Relaxed point defects in AgZn3GaS5 (P1)

Each is one defect in a periodic cell, named by the atoms that it adds and removes. Nearby atoms may have rearranged, and its site needn't be the most stable one. Unless it was free, the lattice is the bulk crystal's, which may come from another functional.

Bi in place of one S atom (Ag8BiGa8S39Zn24, charge +2, atomic moments summing to 0.7 μB), loosely relaxed in r2SCAN:
80
Lattice="6.336 -3.3391 9.6362 -6.3419 -3.338 9.6397 -0.0105 -13.3333 0.0062" pbc="T T T"
Ag -0.034 -6.704 0.213
Zn 0.01 -3.117 1.748
Zn -0.052 -10.086 1.955
S 0.925 -1.052 1.977
S 0.954 -7.928 2.539
Zn -0.426 -6.134 3.274
S 0.66 -4.246 3.748
S -2.353 -13.564 3.841
S 0.581 -11.291 3.838
S -2.482 -6.841 3.786
Zn -0.027 -13.515 3.886
Bi 0.982 -7.749 5.299
Ga -0.119 -10.21 5.714
Zn -3.149 -14.509 5.811
S 0.819 -14.538 5.832
Zn 3.211 -14.501 5.788
Zn -3.085 -7.897 5.823
Zn 3.712 -7.762 5.75
Ga -0.033 -3.332 5.751
S -2.38 -10.073 5.949
S -2.286 -3.349 5.938
S 0.922 -4.542 7.433
S 0.83 -11.185 7.54
S -2.362 -13.368 7.679
S 3.961 -13.346 7.664
Zn 3.167 -11.158 7.744
S -2.395 -6.67 7.695
S 4.058 -6.665 7.71
Zn -0.028 -13.346 7.751
Zn -3.215 -11.215 7.787
Zn -3.189 -4.451 7.78
Zn 3.286 -4.466 7.766
Zn -0.221 -6.315 8.208
Ag 0.017 -3.392 9.524
Zn -3.21 -14.398 9.602
Zn 3.086 -14.4 9.573
S 0.795 -14.325 9.644
Ag -0.116 -10.047 9.594
Zn -3.227 -7.742 9.642
S 0.826 -7.683 9.622
Zn 3.135 -7.739 9.588
S -2.514 -16.645 9.695
S 3.783 -16.643 9.706
S -5.499 -14.203 9.66
S -2.631 -10.018 9.723
S 3.795 -10.007 9.704
S -5.512 -7.692 9.657
S 3.977 -13.29 11.433
S -2.299 -6.579 11.416
S 4.024 -6.576 11.389
S -2.35 -13.293 11.477
Ga 3.091 -11.217 11.509
Zn -0.013 -13.364 11.569
Ga -3.051 -11.165 11.624
S 0.841 -11.198 11.647
Zn 0.036 -6.651 11.558
Ga -3.136 -4.469 11.562
Ga 3.148 -4.482 11.559
S 0.872 -4.491 11.665
S -2.154 -10.078 13.408
S -2.333 -16.858 13.479
Zn -0.003 -16.771 13.544
Ag -3.258 -14.481 13.528
S 0.608 -14.514 13.529
Ag 3.107 -14.519 13.465
Zn 0.181 -10.057 13.521
Ag -3.176 -7.77 13.478
S 0.654 -7.786 13.505
Ag 3.145 -7.701 13.453
Ga 0.04 -13.429 15.441
Ga 0.012 -6.72 15.415
S 0.808 -17.878 15.478
S 0.865 -11.234 15.462
S -2.251 -13.342 15.568
S -2.266 -6.666 15.56
S 0.834 -7.849 17.202
S 0.789 -14.5 17.293
Zn -0.051 -16.682 17.37
Zn 0.063 -10.036 17.378
Ag -0.053 -19.898 19.224

Cu in place of one Zn atom (Ag8CuGa8S40Zn23, atomic moments summing to 0.8 μB), relaxed in r2SCAN:
80
Lattice="6.336 -3.3391 9.6362 -6.3419 -3.338 9.6397 -0.0105 -13.3333 0.0062" pbc="T T T"
Ag -0.007 -6.681 0.041
Zn 0.008 -9.944 1.882
Zn 0.016 -3.306 1.926
S 0.891 -7.813 2.118
S 0.893 -1.15 2.052
S -2.331 -13.503 3.831
S 0.609 -11.132 3.841
S -2.312 -6.836 3.818
Zn 0.01 -13.391 3.896
Cu 0.014 -6.749 3.902
S 0.594 -4.495 3.871
Ga -0.005 -10.038 5.747
S 0.835 -7.868 5.735
Ga -0.001 -3.378 5.745
Zn -3.13 -14.489 5.784
S 0.819 -14.532 5.812
Zn 3.207 -14.494 5.782
Zn -3.124 -7.809 5.757
Zn 3.212 -7.823 5.773
S -2.286 -9.977 5.93
S -2.285 -3.314 5.921
S 0.846 -11.159 7.536
S 0.85 -4.504 7.529
S -2.354 -13.339 7.658
Zn -0.013 -13.334 7.715
S 3.981 -13.343 7.657
S -2.35 -6.675 7.651
Zn -0.003 -6.676 7.651
S 3.984 -6.676 7.657
Zn -3.139 -4.477 7.747
Zn 3.193 -4.478 7.747
Zn -3.144 -11.143 7.753
Zn 3.19 -11.145 7.764
Zn -3.216 -14.391 9.584
Zn 3.12 -14.389 9.589
S -5.514 -14.288 9.627
S 0.823 -14.281 9.626
Ag -0.036 -9.999 9.634
Zn -3.214 -7.723 9.577
Zn 3.126 -7.728 9.586
S -5.513 -7.625 9.64
S 0.825 -7.62 9.579
Ag -0.026 -3.329 9.612
Ag 6.315 -3.336 9.611
S -2.557 -16.654 9.699
S 3.783 -16.653 9.697
S -2.56 -9.99 9.703
S 3.795 -9.987 9.707
S -2.328 -13.271 11.43
S 4.005 -13.257 11.425
S -2.324 -6.593 11.421
S 4.007 -6.591 11.428
Zn 0.008 -13.293 11.533
Zn 0.016 -6.627 11.494
Ga -3.166 -11.165 11.58
Ga 3.164 -11.148 11.595
Ga -3.163 -4.486 11.567
Ga 3.177 -4.484 11.567
S 0.878 -11.148 11.702
S 0.893 -4.481 11.688
S -2.332 -16.846 13.469
Zn 0.005 -16.733 13.537
S 0.609 -14.472 13.503
Ag -3.217 -14.45 13.494
Ag 3.128 -14.443 13.484
S -2.331 -10.168 13.467
Zn 0.002 -10.058 13.536
Ag -3.248 -7.764 13.471
S 0.609 -7.797 13.471
Ag 3.131 -7.807 13.479
S 0.815 -17.88 15.45
Ga -0.006 -13.384 15.412
S 0.817 -11.21 15.45
Ga -0.002 -6.724 15.391
S -2.285 -13.326 15.575
S -2.28 -6.661 15.557
S 0.841 -14.513 17.2
S 0.85 -7.855 17.167
Zn -0.021 -16.686 17.355
Zn -0.019 -10.018 17.36

As in place of one S atom (Ag8AsGa8S39Zn24, charge +1), relaxed in r2SCAN:
80
Lattice="6.336 -3.3391 9.6362 -6.3419 -3.338 9.6397 -0.0105 -13.3333 0.0062" pbc="T T T"
Ag -0.001 -6.721 0.044
Zn -0.014 -10.023 1.831
Zn 0.021 -3.268 1.849
S 0.904 -1.155 2.031
S 0.917 -7.898 2.121
Zn -0.185 -6.503 3.485
S 0.608 -11.278 3.734
S -2.371 -13.54 3.845
S -2.386 -6.849 3.829
S 0.665 -4.443 3.834
Zn -0.061 -13.502 3.868
Ga -0.23 -10.075 5.402
S 0.81 -14.584 5.801
Zn -3.189 -14.542 5.77
Zn 3.224 -14.485 5.798
Zn 3.352 -7.875 5.775
Zn -3.105 -7.833 5.842
Ga -0.019 -3.446 5.772
S -2.418 -10.053 5.872
S -2.287 -3.353 5.943
As 0.995 -8.228 6.216
S 0.989 -10.326 7.397
S 3.926 -13.263 7.648
S 0.836 -4.541 7.551
Zn -0.208 -13.888 7.75
S -2.403 -13.382 7.653
Zn 3.26 -11.016 7.727
S -2.358 -6.672 7.701
S 4.042 -6.682 7.68
Zn -3.125 -11.154 7.795
Zn -0.033 -6.713 7.836
Zn -3.154 -4.484 7.792
Zn 3.188 -4.52 7.759
Ag -0.012 -16.566 9.591
Zn -3.28 -14.41 9.604
Zn 3.161 -14.385 9.559
S -5.561 -14.304 9.568
S -5.504 -7.674 9.644
Zn -3.215 -7.73 9.612
Zn 3.138 -7.681 9.611
Ag 6.276 -3.347 9.625
S -2.54 -16.637 9.717
S 3.76 -16.649 9.69
S 0.863 -14.179 9.654
S -2.53 -9.99 9.711
Ag -0.028 -9.905 9.701
S 3.819 -9.946 9.722
S 0.859 -7.537 9.769
S -2.362 -13.269 11.424
S 4.003 -13.248 11.409
S -2.324 -6.59 11.442
Ga 3.139 -11.154 11.535
S 4.029 -6.568 11.451
Zn -0.045 -13.277 11.576
Ga -3.132 -11.146 11.588
Zn 0.004 -6.569 11.628
Ga -3.156 -4.491 11.571
Ga 3.144 -4.477 11.557
S 0.869 -11.144 11.688
S 0.866 -4.42 11.684
Ag 3.099 -14.51 13.378
S -2.363 -16.843 13.478
Zn -0.03 -16.722 13.542
S 0.615 -14.48 13.474
Ag -3.222 -14.44 13.512
S -2.306 -10.165 13.469
Zn 0.028 -10.056 13.543
Ag -3.151 -7.774 13.513
S 0.604 -7.792 13.539
Ag 3.105 -7.762 13.476
S 0.781 -17.878 15.446
Ga 0.106 -13.383 15.398
Ga -0.015 -6.727 15.447
S -2.143 -13.352 15.518
S 0.861 -11.189 15.453
S -2.292 -6.648 15.608
S 0.879 -14.52 17.199
S 0.854 -7.85 17.206
Zn -0.06 -16.651 17.322
Zn 0.022 -10.021 17.389

As in place of one S atom (Ag8AsGa8S39Zn24, charge +3), relaxed in r2SCAN:
80
Lattice="6.336 -3.3391 9.6362 -6.3419 -3.338 9.6397 -0.0105 -13.3333 0.0062" pbc="T T T"
Ag 0.01 -6.717 0.05
Zn -0.032 -10.029 1.836
Zn 0.031 -3.259 1.875
S 0.91 -1.142 2.028
S 0.905 -7.907 2.125
Zn -0.197 -6.486 3.466
S -2.363 -13.531 3.845
S 0.611 -11.242 3.759
S -2.391 -6.841 3.834
S 0.688 -4.445 3.846
Zn -0.055 -13.472 3.871
Ga -0.298 -10.081 5.42
S 0.807 -14.578 5.798
Zn -3.195 -14.538 5.765
Zn 3.222 -14.486 5.79
Zn -3.137 -7.833 5.822
Zn 3.41 -7.826 5.819
Ga -0.026 -3.425 5.764
S -2.464 -10.056 5.876
S -2.29 -3.353 5.923
As 1.019 -8.238 6.231
S 0.994 -10.251 7.393
S 3.915 -13.27 7.647
S 0.851 -4.538 7.553
Zn -0.222 -13.888 7.746
S -2.415 -13.387 7.652
Zn 3.305 -11.021 7.744
S -2.362 -6.69 7.698
S 4.062 -6.656 7.711
Zn -3.162 -11.174 7.799
Zn -3.152 -4.484 7.767
Zn 3.217 -4.491 7.762
Zn -0.076 -6.635 7.859
Ag -0.016 -16.602 9.583
Zn -3.286 -14.423 9.595
Zn 3.15 -14.385 9.558
S -5.568 -14.309 9.569
S 0.847 -14.214 9.649
Zn -3.21 -7.755 9.633
Zn 3.186 -7.703 9.617
Ag 6.309 -3.353 9.617
S -2.53 -16.648 9.698
S 3.782 -16.64 9.688
S -2.519 -10.016 9.708
S 3.821 -9.961 9.739
Ag -0.013 -9.917 9.742
S -5.495 -7.676 9.668
S 0.88 -7.582 9.713
S -2.387 -13.291 11.433
S 3.987 -13.258 11.414
S -2.298 -6.585 11.43
S 4.041 -6.572 11.454
Zn -0.076 -13.294 11.564
Ga -3.145 -11.165 11.592
Ga 3.128 -11.164 11.557
Zn 0.033 -6.579 11.597
Ga -3.15 -4.487 11.567
Ga 3.168 -4.477 11.559
S 0.855 -11.162 11.714
S 0.886 -4.437 11.668
Ag 3.087 -14.517 13.372
S -2.354 -16.843 13.472
Zn -0.02 -16.716 13.523
Ag -3.217 -14.461 13.528
S 0.607 -14.471 13.473
S -2.323 -10.157 13.474
Ag -3.131 -7.76 13.471
S 0.617 -7.8 13.517
Ag 3.108 -7.752 13.458
Zn 0.015 -10.06 13.563
S 0.778 -17.871 15.434
Ga 0.093 -13.387 15.404
Ga -0.018 -6.708 15.419
S -2.167 -13.332 15.516
S 0.842 -11.189 15.468
S -2.295 -6.654 15.579
S 0.851 -14.523 17.21
S 0.856 -7.839 17.192
Zn -0.073 -16.66 17.317
Zn 0.045 -10.021 17.405

As in place of one S atom (Ag8AsGa8S39Zn24, atomic moments summing to 0.7 μB), relaxed in r2SCAN:
80
Lattice="6.336 -3.3391 9.6362 -6.3419 -3.338 9.6397 -0.0105 -13.3333 0.0062" pbc="T T T"
Zn 0.008 -9.97 1.904
Zn 0.006 -3.261 1.86
S 0.894 -1.133 2.038
S 0.884 -7.807 2.109
S -2.347 -13.53 3.833
S 0.592 -11.17 3.839
S -2.398 -6.833 3.812
S 0.609 -4.412 3.828
Zn -0.008 -13.406 3.891
Zn -0.084 -6.629 3.876
Zn -3.134 -14.504 5.796
S 0.82 -14.539 5.805
Zn 3.209 -14.505 5.784
Ga -0.01 -10.052 5.761
Zn -3.116 -7.874 5.784
As 0.857 -7.823 5.77
Zn 3.246 -7.837 5.778
Ga -0.002 -3.367 5.759
S -2.314 -10.037 5.93
S -2.28 -3.332 5.93
S 0.835 -11.22 7.538
S 0.848 -4.46 7.556
S -2.356 -13.362 7.67
Zn -0.017 -13.365 7.724
S 3.981 -13.357 7.659
Zn 3.17 -11.161 7.736
S -2.397 -6.677 7.669
S 4.02 -6.671 7.666
Zn -0.07 -6.598 7.716
Zn -3.151 -11.166 7.761
Zn -3.16 -4.478 7.752
Zn 3.2 -4.49 7.751
Zn -3.224 -14.392 9.595
Zn 3.118 -14.395 9.588
S -5.517 -14.288 9.634
S 0.822 -14.3 9.637
Ag -0.024 -10.002 9.598
Ag 6.307 -10.039 9.642
S -5.516 -7.652 9.635
Zn -3.221 -7.736 9.603
Zn 3.12 -7.725 9.562
S 0.817 -7.618 9.58
Ag 6.304 -3.327 9.601
S -2.562 -16.655 9.699
Ag -0.051 -16.66 9.653
S 3.776 -16.658 9.699
S -2.554 -9.993 9.698
S 3.783 -9.99 9.679
S -2.344 -13.27 11.442
S 4.005 -13.258 11.42
S -2.324 -6.598 11.431
S 4.006 -6.6 11.41
Zn -0.009 -13.314 11.54
Ga 3.147 -11.16 11.544
Zn 0.011 -6.651 11.516
Ga -3.157 -11.153 11.579
Ga -3.165 -4.492 11.564
Ga 3.168 -4.496 11.563
S 0.869 -11.165 11.681
S 0.884 -4.504 11.696
S -2.344 -16.854 13.468
Zn -0.007 -16.742 13.539
Ag -3.24 -14.45 13.511
S 0.611 -14.489 13.495
Ag 3.126 -14.465 13.465
S -2.296 -10.179 13.456
Zn 0.027 -10.082 13.531
Ag -3.217 -7.806 13.478
S 0.612 -7.814 13.482
Ag 3.122 -7.76 13.478
Ga 0.011 -13.409 15.414
S 0.829 -11.229 15.449
Ga -0.007 -6.728 15.39
S 0.813 -17.888 15.45
S -2.253 -13.343 15.573
S -2.284 -6.673 15.558
S 0.845 -14.538 17.196
S 0.841 -7.855 17.166
Zn -0.026 -16.699 17.36
Zn 0 -10.029 17.36

As in place of one S atom (Ag8AsGa8S39Zn24, charge +2, atomic moments summing to 0.7 μB), relaxed in r2SCAN:
80
Lattice="6.336 -3.3391 9.6362 -6.3419 -3.338 9.6397 -0.0105 -13.3333 0.0062" pbc="T T T"
Ag 0.013 -6.723 0.059
Zn -0.02 -10.031 1.836
Zn 0.031 -3.255 1.859
S 0.911 -1.141 2.031
S 0.913 -7.907 2.139
Zn -0.199 -6.482 3.461
S -2.369 -13.537 3.842
S 0.608 -11.259 3.76
S -2.391 -6.846 3.828
S 0.677 -4.44 3.837
Zn -0.059 -13.491 3.87
Ga -0.285 -10.081 5.414
S 0.814 -14.584 5.801
Zn -3.19 -14.539 5.766
Zn 3.228 -14.485 5.793
Zn -3.133 -7.831 5.823
Zn 3.407 -7.834 5.809
Ga -0.03 -3.433 5.76
S -2.453 -10.052 5.879
S -2.292 -3.355 5.935
As 1.015 -8.236 6.219
S 1.002 -10.255 7.396
S 0.85 -4.533 7.543
S 3.918 -13.263 7.648
Zn -0.223 -13.908 7.747
S -2.413 -13.385 7.654
S -2.362 -6.687 7.691
S 4.057 -6.659 7.703
Zn -3.157 -11.17 7.798
Zn 3.3 -11.014 7.751
Zn -3.153 -4.482 7.78
Zn 3.21 -4.492 7.766
Zn -0.068 -6.643 7.85
Ag -0.016 -16.586 9.586
Zn -3.287 -14.419 9.6
Zn 3.155 -14.379 9.561
S -5.566 -14.309 9.571
Zn -3.217 -7.743 9.622
Zn 3.178 -7.689 9.618
Ag 6.292 -3.354 9.617
S -2.535 -16.644 9.707
S 3.771 -16.636 9.693
S 0.853 -14.199 9.651
S -2.527 -10.007 9.71
Ag -0.019 -9.918 9.725
S 3.827 -9.949 9.741
S -5.501 -7.674 9.656
S 0.873 -7.575 9.723
S -2.375 -13.283 11.428
S 3.999 -13.255 11.416
S -2.304 -6.592 11.427
Ga 3.135 -11.165 11.548
S 4.04 -6.571 11.455
Zn -0.064 -13.291 11.57
Ga -3.137 -11.161 11.595
Zn 0.026 -6.574 11.603
Ga -3.15 -4.493 11.567
Ga 3.161 -4.478 11.554
S 0.861 -11.158 11.704
S 0.881 -4.43 11.675
Ag 3.088 -14.517 13.376
S -2.359 -16.846 13.471
Zn -0.026 -16.723 13.532
Ag -3.218 -14.456 13.518
S 0.606 -14.479 13.473
S -2.314 -10.159 13.472
Ag -3.142 -7.763 13.489
S 0.607 -7.797 13.519
Ag 3.102 -7.758 13.467
Zn 0.021 -10.057 13.556
S 0.784 -17.877 15.437
Ga 0.094 -13.393 15.4
Ga -0.016 -6.719 15.427
S -2.164 -13.338 15.522
S 0.843 -11.196 15.458
S -2.293 -6.652 15.594
S 0.854 -14.526 17.207
S 0.858 -7.845 17.192
Zn -0.067 -16.663 17.321
Zn 0.039 -10.019 17.395

Fe in place of one Ga atom (Ag8FeGa7S40Zn24, charge -1, atomic moments summing to 3.7 μB), loosely relaxed in r2SCAN:
80
Lattice="6.336 -3.3391 9.6362 -6.3419 -3.338 9.6397 -0.0105 -13.3333 0.0062" pbc="T T T"
Zn 0.028 -9.992 1.89
Zn 0.015 -3.31 1.89
S 0.897 -1.172 2.047
S 0.886 -7.816 2.066
S -2.345 -13.507 3.827
S 0.6 -11.174 3.794
S -2.333 -6.835 3.833
Zn 0.01 -13.385 3.879
Zn 0.022 -6.75 3.937
S 0.606 -4.468 3.858
Fe 0.015 -10.054 5.731
Zn -3.115 -14.48 5.795
S 0.817 -14.538 5.815
Zn 3.197 -14.49 5.796
Zn -3.133 -7.856 5.783
S 0.84 -7.824 5.835
Zn 3.174 -7.805 5.786
Ga 0.009 -3.374 5.767
S -2.276 -3.314 5.931
S -2.305 -9.969 5.952
S 0.876 -11.194 7.55
S 0.853 -4.484 7.551
S 3.989 -13.351 7.667
S -2.355 -13.334 7.673
Zn 0 -13.307 7.749
Zn -3.171 -11.127 7.718
S -2.35 -6.661 7.659
Zn 0.01 -6.674 7.694
S 3.993 -6.664 7.667
Zn 3.159 -11.155 7.77
Zn -3.143 -4.478 7.753
Zn 3.192 -4.475 7.757
Ag -0.051 -16.667 9.642
Ag 6.305 -16.665 9.628
Zn -3.218 -14.382 9.589
Zn 3.116 -14.384 9.598
S -5.51 -14.292 9.603
S 0.821 -14.3 9.647
Ag -0.028 -10.015 9.576
Ag 6.309 -10 9.635
Zn -3.209 -7.725 9.574
Zn 3.114 -7.723 9.585
S -5.508 -7.621 9.621
S 0.821 -7.614 9.631
S -2.564 -16.651 9.705
S 3.785 -16.649 9.703
S -2.56 -9.985 9.695
S 3.796 -9.975 9.705
S -2.33 -13.252 11.431
S 4.007 -13.256 11.429
S -2.326 -6.594 11.425
S 4.011 -6.593 11.426
Zn 0.008 -13.274 11.531
Zn 0.011 -6.623 11.523
Ga -3.177 -11.145 11.566
Ga 3.178 -11.148 11.572
Ga -3.165 -4.49 11.568
Ga 3.177 -4.486 11.566
S 0.891 -11.13 11.699
S 0.894 -4.48 11.703
S -2.343 -16.848 13.473
Zn -0.004 -16.725 13.539
S 0.595 -14.465 13.491
Ag -3.246 -14.437 13.492
Ag 3.123 -14.421 13.525
S -2.329 -10.177 13.464
Zn 0.004 -10.064 13.538
Ag -3.22 -7.786 13.482
S 0.608 -7.798 13.489
Ag 3.128 -7.786 13.488
S 0.823 -17.88 15.444
Ga -0.027 -13.381 15.406
S 0.804 -11.206 15.449
Ga -0.003 -6.716 15.399
S -2.294 -13.312 15.582
S -2.282 -6.658 15.566
S 0.817 -14.514 17.177
S 0.847 -7.843 17.169
Zn -0.022 -16.681 17.35
Zn -0.015 -10.013 17.354

Fe in place of one Ga atom (Ag8FeGa7S40Zn24, charge +1, atomic moments summing to 3.7 μB), loosely relaxed in r2SCAN:
80
Lattice="6.336 -3.3391 9.6362 -6.3419 -3.338 9.6397 -0.0105 -13.3333 0.0062" pbc="T T T"
Zn 0.015 -9.938 1.904
Zn 0.014 -3.275 1.885
S 0.899 -1.132 2.049
S 0.894 -7.798 2.06
S -2.336 -13.494 3.836
S -2.336 -6.829 3.823
S 0.615 -4.456 3.849
Zn 0.007 -13.407 3.9
S 0.609 -11.135 3.899
Zn 0.008 -6.711 3.901
Zn -3.129 -14.49 5.79
S 0.822 -14.542 5.817
Zn 3.212 -14.498 5.796
Fe -0.009 -10.033 5.787
S 0.826 -7.856 5.811
Zn -3.139 -7.821 5.772
Zn 3.203 -7.809 5.779
Ga -0.004 -3.382 5.764
S -2.278 -9.986 5.944
S -2.282 -3.319 5.923
S 0.848 -11.207 7.508
S 0.848 -4.502 7.544
Zn -0.031 -13.382 7.73
S -2.365 -13.34 7.674
S 3.977 -13.347 7.679
S -2.358 -6.677 7.653
Zn -0.017 -6.662 7.715
S 3.984 -6.673 7.661
Zn -3.149 -4.478 7.747
Zn 3.194 -4.476 7.749
Zn -3.184 -11.156 7.761
Zn 3.207 -11.149 7.763
Ag -0.032 -16.654 9.636
Zn -3.225 -14.399 9.597
Zn 3.125 -14.402 9.604
S 0.825 -14.284 9.646
Ag 0.017 -10.027 9.575
Ag 6.309 -9.992 9.632
Zn -3.214 -7.722 9.581
Zn 3.121 -7.718 9.588
S -5.511 -7.62 9.628
S 0.824 -7.63 9.618
S -2.552 -16.653 9.696
S 3.786 -16.654 9.698
S -5.52 -14.292 9.652
S -2.525 -9.983 9.683
S 3.789 -9.987 9.697
S -2.336 -13.261 11.436
S -2.322 -6.592 11.421
S 4.014 -6.588 11.426
Zn -0.001 -13.293 11.546
S 4.014 -13.264 11.45
Zn 0.013 -6.614 11.515
Ga 3.171 -11.156 11.571
Ga -3.162 -11.148 11.559
Ga -3.159 -4.486 11.565
Ga 3.179 -4.48 11.568
S 0.881 -11.142 11.678
S 0.893 -4.467 11.699
S -2.35 -16.84 13.476
S 0.603 -14.471 13.504
Ag -3.234 -14.439 13.477
Ag 3.111 -14.432 13.513
S -2.338 -10.17 13.455
Zn -0.004 -10.048 13.52
Ag -3.211 -7.772 13.474
S 0.61 -7.793 13.481
Ag 3.124 -7.773 13.476
Zn -0.011 -16.735 13.551
Ga -0.02 -13.378 15.407
S 0.812 -11.208 15.431
Ga -0.003 -6.716 15.398
S 0.816 -17.873 15.461
S -2.297 -13.324 15.564
S -2.282 -6.662 15.56
S 0.822 -14.516 17.184
S 0.845 -7.854 17.169
Zn -0.027 -16.689 17.372
Zn -0.017 -10.017 17.353
Ag -0.025 -6.676 19.243

Fe in place of one Ga atom (Ag8FeGa7S40Zn24, charge +3), relaxed in r2SCAN:
80
Lattice="6.336 -3.3391 9.6362 -6.3419 -3.338 9.6397 -0.0105 -13.3333 0.0062" pbc="T T T"
Zn 0.013 -9.906 1.883
Zn 0.007 -3.279 1.901
S 0.888 -7.778 2.053
S 0.89 -1.111 2.06
S -2.335 -13.473 3.838
S -2.353 -6.814 3.817
Zn -0.007 -13.417 3.933
Zn -0.024 -6.72 3.884
S 0.624 -4.471 3.874
S 0.613 -11.061 3.982
Zn -3.146 -14.49 5.782
S 0.824 -14.533 5.832
Zn 3.216 -14.494 5.804
Fe 0.04 -10.071 5.767
S 0.761 -8.016 5.813
Zn 3.197 -7.853 5.777
Zn -3.116 -7.801 5.762
Ga -0.016 -3.377 5.774
S -2.081 -10 5.896
S -2.293 -3.32 5.917
S 0.784 -11.093 7.461
S 0.835 -4.53 7.541
Zn -0.065 -13.386 7.717
S -2.378 -13.348 7.669
S 3.974 -13.334 7.689
Zn 3.221 -11.14 7.75
S -2.36 -6.698 7.658
Zn -0.031 -6.69 7.722
S 3.966 -6.691 7.657
Zn -3.159 -4.49 7.741
Zn 3.184 -4.492 7.736
Zn -3.135 -11.158 7.769
Ag 0.004 -16.636 9.632
Zn -3.227 -14.413 9.608
Zn 3.128 -14.397 9.606
S 0.825 -14.254 9.623
Ag 0.03 -10.012 9.587
Ag 6.299 -9.989 9.604
Zn -3.224 -7.723 9.592
Zn 3.121 -7.723 9.591
S -5.524 -7.62 9.636
S 0.821 -7.633 9.624
S -2.535 -16.662 9.682
S 3.788 -16.645 9.678
S -5.526 -14.302 9.657
S -2.515 -9.972 9.68
S 3.777 -9.993 9.694
S -2.352 -13.26 11.438
S -2.334 -6.582 11.427
S 4.006 -6.577 11.438
S 4.019 -13.263 11.474
Zn -0.003 -6.629 11.544
Zn -0.015 -13.3 11.554
Ga 3.153 -11.155 11.569
Ga -3.159 -11.14 11.561
Ga -3.159 -4.471 11.566
Ga 3.174 -4.465 11.552
S 0.866 -11.15 11.675
S 0.886 -4.477 11.681
S -2.362 -16.826 13.48
Zn -0.018 -16.729 13.543
S 0.639 -14.477 13.496
Ag -3.22 -14.443 13.486
Ag 3.135 -14.416 13.539
S -2.358 -10.174 13.471
Zn -0.018 -10.058 13.526
Ag -3.208 -7.765 13.461
S 0.61 -7.805 13.492
Ag 3.115 -7.749 13.477
S 0.805 -17.871 15.45
Ga 0.005 -13.383 15.403
S 0.841 -11.219 15.428
Ga -0.013 -6.713 15.404
S -2.271 -13.338 15.562
S -2.295 -6.66 15.552
S 0.87 -14.504 17.179
S 0.833 -7.859 17.183
Zn -0.028 -10.033 17.337
Zn -0.015 -16.678 17.364
Ag -0.019 -6.678 19.245

Fe in place of one Ga atom (Ag8FeGa7S40Zn24, charge -3, atomic moments summing to 2.1 μB), relaxed in r2SCAN:
80
Lattice="6.336 -3.3391 9.6362 -6.3419 -3.338 9.6397 -0.0105 -13.3333 0.0062" pbc="T T T"
Zn 0.046 -10.033 1.931
Zn 0.025 -3.307 1.892
S 0.888 -7.835 2.085
S 0.91 -1.172 2.051
S -2.313 -13.494 3.805
S 0.62 -11.149 3.826
S -2.327 -6.871 3.848
Zn 0.036 -13.326 3.868
S 0.575 -4.469 3.852
Zn 0.032 -6.767 3.972
Fe 0.028 -10.008 5.738
S 0.788 -14.519 5.807
Zn 3.165 -14.516 5.807
Zn -3.082 -14.401 5.813
Zn -3.141 -7.902 5.812
S 0.845 -7.85 5.815
Zn 3.15 -7.798 5.799
Ga -0.005 -3.361 5.77
S -2.297 -9.986 5.943
S 3.908 -3.352 5.944
S -2.294 -3.282 5.945
S 0.87 -11.193 7.513
Zn 0.014 -6.71 7.635
S 0.785 -4.488 7.575
S 3.997 -13.357 7.667
S -2.324 -13.299 7.715
Zn -3.174 -11.097 7.699
S -2.347 -6.672 7.66
S 3.991 -6.656 7.683
Zn 0.03 -13.274 7.756
Zn 3.119 -11.177 7.772
Zn -3.166 -4.489 7.763
Zn 3.119 -4.477 7.764
Ag -0.027 -10.017 9.518
Zn -3.234 -14.364 9.592
Zn 3.118 -14.391 9.592
S -5.525 -14.276 9.593
S 0.823 -14.344 9.636
Zn -3.208 -7.731 9.571
Zn 3.108 -7.732 9.575
S -5.51 -7.634 9.631
S 0.816 -7.612 9.59
S 3.784 -16.661 9.708
S -2.574 -16.64 9.716
S -2.552 -9.988 9.704
S 3.793 -9.983 9.707
Ag 6.294 -10.002 9.692
Ag -0.059 -3.36 9.681
S -2.326 -13.259 11.434
S 4.02 -13.265 11.417
S -2.314 -6.601 11.417
S 4.018 -6.599 11.412
Zn 0.014 -13.298 11.503
Zn 0.034 -6.69 11.528
Ga -3.181 -11.151 11.567
S 0.9 -11.175 11.647
Ga 3.184 -11.158 11.575
Ga -3.154 -4.49 11.58
Ga 3.18 -4.491 11.573
S 0.896 -4.514 11.729
S 0.669 -7.924 13.382
S -2.329 -16.862 13.489
Ag -3.247 -14.444 13.52
S 0.589 -14.434 13.483
Ag 3.145 -14.419 13.53
S -2.337 -10.19 13.462
Zn 0 -10.111 13.479
Ag -3.235 -7.797 13.472
Ag 3.167 -7.806 13.501
Zn 0.02 -16.696 13.557
Ga -0.018 -6.649 15.322
Ga -0.03 -13.367 15.413
S 0.791 -11.192 15.437
S 0.933 -17.656 15.46
S -2.299 -13.307 15.597
S 0.805 -14.45 17.22
S 0.858 -7.864 17.179
Zn -0.002 -16.635 17.333
Zn -0.007 -9.994 17.362
Ag -0.018 -6.675 19.25
